Relaxed structures from a DFT study of these cases:
- an O vacancy with added NH near the interface of amorphous SiO2 on amorphous InGaZnO4 (model 2)
- an O vacancy near the interface of amorphous SiO2 on amorphous InGaZnO4 (model 2)

They can include metastable forms and reference structures, such as a clean host or a free molecule. Learned potentials proposed many of the starting structures, and made any amorphous part.

A periodic cell (Ga20HIn20NO149Si35Zn20, charge +1, net moment 1 μB), relaxed in HSE06:
246
Lattice="11 0 0 0 11 0 0 0 26.7144" pbc="T T T"
O 6.942 1.405 0.144
In 8.34 5.687 0.059
In 10.986 9.044 0.077
O 3.514 9.07 0.121
Zn 8.999 1.152 0.214
O 7.216 3.9 0.54
Zn 10.702 3.514 0.623
O 6.722 6.873 0.73
Zn 5.867 0.097 0.944
O 6.811 9.439 0.914
O 9.735 10.559 1.002
Ga 2.535 10.538 1.113
Zn 2.67 7.582 1.231
O 9.769 7.862 1.342
O 9.491 2.396 1.747
Zn 2.333 2.588 1.737
O 3.977 6.28 1.711
O 4.222 0.025 1.805
O 1.451 9.188 1.813
O 0.976 4.08 2.03
O 9.054 5.33 2.061
O 1.635 0.872 2.166
Zn 10.718 6.545 2.332
In 8.502 9.235 2.276
Zn 10.568 0.771 2.424
In 7.899 3.429 2.6
In 5.745 6.661 2.591
O 1.5 6.848 2.937
O 3.505 3.364 2.985
In 2.863 5.288 3.205
O 6.602 2.032 3.408
O 7.473 7.648 3.453
Ga 4.551 10.278 3.484
O 8.924 10.832 3.55
O 6.762 5.081 3.645
Ga 1.621 8.602 3.64
O 3.515 8.784 3.741
In 0.091 3.641 3.841
Ga 8.498 5.988 3.806
O 6.351 10.197 3.771
Zn 4.8 2.423 4.025
O 0.141 1.659 4.225
Zn 1.91 0.853 4.287
Ga 7.333 0.67 4.44
O 9.152 4.053 4.38
O 4.448 6.283 4.422
O 10.079 6.7 4.406
O 3.864 0.639 4.522
O 0.889 10.024 4.62
Zn 10.093 0.098 5.133
O 1.546 4.676 5.087
Zn 6.884 8.682 5.123
Ga 5.739 5.16 5.329
Ga 3.71 7.735 5.461
O 1.777 7.804 5.543
O 4.568 3.678 5.599
O 8.632 1.328 5.653
O 5.031 9.023 5.977
Ga 2.771 3.653 6.138
In 0.246 6.365 6.113
O 6.634 6.729 6.143
O 8.31 9.569 6.109
O 6.195 0.969 6.244
O 2.324 1.851 6.251
In 9.017 3.259 6.391
O 7.052 4.229 6.403
In 4.328 0.062 6.524
Ga 1.089 9.5 6.469
O 10.989 0.003 6.907
O 3.941 6.707 7.038
O 9.546 5.324 7.088
Zn 7.865 0.382 7.308
Zn 6.156 2.706 7.278
Ga 7.734 5.798 7.327
O 2.69 9.908 7.265
Ga 0.88 1.523 7.403
O 10.852 3.035 7.388
O 10.867 8.349 7.448
Zn 5.546 7.746 7.503
Ga 9.042 8.835 7.586
O 2.807 4.141 7.896
O 8.045 2.277 8.124
O 1.044 6.114 8.17
Ga 2.948 5.975 8.371
O 8.207 7.395 8.351
O 4.414 0.627 8.582
Zn 10.926 4.547 8.61
O 8.366 10.116 8.793
Zn 3.321 2.535 8.881
O 5.401 3.08 9.009
O 1.641 1.483 9.078
O 7.174 5.261 9.069
O 5.413 8.753 9.06
Ga 0.641 7.828 9.233
In 3.537 9.713 9.17
O 2.551 7.752 9.55
Ga 8.6 2.703 9.809
O 4.152 5.77 9.816
Ga 8.687 6.193 9.828
Ga 5.639 4.666 9.924
O 0.484 9.58 10.047
Zn 9.815 10.576 10.038
O 9.482 4.396 10.13
O 9.951 1.512 10.181
O 10.301 7.087 10.239
In 7.017 8.97 10.306
In 5.28 1.361 10.402
Ga 0.681 1.995 10.533
O 3.703 2.65 10.854
O 1.041 3.791 10.903
O 3.464 10.571 11.049
O 7.351 2.164 11.097
Ga 3.675 7.081 11.14
O 7.853 7.143 11.188
O 6.081 10.652 11.293
O 8.7 9.742 11.532
Ga 2.74 3.899 11.69
In 1.552 10.108 11.743
O 5.916 4.761 11.753
Zn 10.574 4.678 11.916
O 5.274 7.871 11.877
O 0.912 1.097 12.11
O 2.981 5.676 12.252
In 9.629 7.953 12.253
O 2.686 8.262 12.281
In 7.617 0.411 12.43
Zn 6.913 3.396 12.676
In 4.378 9.653 12.734
O 10.749 6.314 12.842
In 6.661 6.433 12.778
Zn 1.438 7.049 13.167
O 0.285 9.06 13.296
O 6.194 1.827 13.489
O 2.62 3.416 13.464
O 10.335 3.448 13.618
O 8.066 4.718 13.576
O 8.135 7.578 13.847
O 2.423 10.478 13.797
O 8.926 0.662 13.889
In 0.96 2.111 13.888
O 5.577 10.468 14.172
In 3.462 5.095 14.27
O 5.256 6.248 14.43
Si 1.115 9.854 14.476
Si 9.175 4.074 14.591
Si 5.616 0.976 14.748
O 0.147 0.062 14.998
O 2.165 6.506 15.089
O 4.167 1.53 15.226
Si 9.511 10.943 15.169
Si 8.149 8.085 15.379
O 9.002 9.439 15.387
O 8.331 3.006 15.474
O 1.65 2.453 15.735
Si 5.282 7.251 15.733
O 4.006 8.246 15.687
O 9.879 4.996 15.757
O 6.586 8.158 15.827
O 1.413 8.916 15.753
O 6.596 1.129 16.043
Si 3.178 2.408 16.122
Si 2.492 7.771 16.053
O 3.896 3.979 16.15
O 9.175 0.74 16.524
Si 7.982 1.821 16.506
O 8.805 7.172 16.524
O 5.067 6.232 16.975
Si 9.421 5.805 17.077
Si 4.677 4.732 17.413
O 2.449 7.511 17.649
O 3.187 1.949 17.662
O 5.978 3.927 17.82
O 7.954 2.371 18.025
O 8.352 5.002 17.982
O 10.606 6.214 18.132
O 0.776 0.754 18.378
Si 7.429 3.799 18.528
O 3.671 4.781 18.651
Si 2.024 1.765 18.753
O 1.388 3.169 19.239
Si 2.68 7.948 19.168
O 9.872 9.751 19.218
O 3.128 9.464 19.43
Si 10.89 0.005 19.52
Si 10.799 6.484 19.707
O 2.88 1.092 19.959
O 3.701 7.015 19.972
N 1.193 7.523 19.988
O 7.345 3.838 20.132
Si 3.807 5.41 20.137
O 10.008 1.099 20.338
O 9.676 7.419 20.412
O 0.071 5.09 20.483
O 1.02 10.378 20.527
Si 2.613 10.603 20.488
Si 1.244 3.958 20.64
Si 9.273 8.992 20.564
O 5.236 5.203 20.77
O 7.696 9.053 20.936
O 2.605 4.771 20.993
H 1.193 7.826 20.962
Si 6.494 4.42 21.381
Si 9.436 0.568 21.767
O 1.004 2.851 21.782
O 9.855 9.951 21.787
O 7.817 0.528 21.85
O 3.211 10.467 21.949
O 7.355 5.463 22.226
Si 7.261 10.02 22.202
O 5.885 3.223 22.265
O 5.672 9.901 22.291
O 10.065 1.492 22.92
Si 4.414 10.605 23.004
Si 0.471 2.26 23.184
O 4.856 1.101 23.381
O 9.623 5.002 23.391
O 8.802 7.403 23.352
Si 8.255 5.877 23.502
Si 5.3 2.623 23.624
O 7.872 9.736 23.681
O 1.39 1.224 24.035
O 3.95 3.367 24.179
O 0.458 3.486 24.211
O 0.936 6.006 24.284
O 3.905 9.886 24.338
Si 8.872 8.656 24.379
Si 10.768 4.899 24.498
O 6.446 2.797 24.762
O 3.211 7.351 24.791
O 10.308 9.149 24.847
O 7.534 5.62 24.889
Si 2.054 6.381 25.394
Si 4.002 8.652 25.366
O 5.58 8.31 25.467
Si 1.2 1.284 25.662
Si 3.455 3.53 25.708
O 8.157 8.171 25.775
O 2.763 4.972 25.906
O 10.209 4.906 26.036
O 10.777 1.841 26.182
O 2.363 2.387 26.248
O 1.529 10.831 26.274
Si 6.339 2.866 26.381
Si 6.748 8.221 26.547
O 1.308 7.157 26.593
O 4.741 3.166 26.664
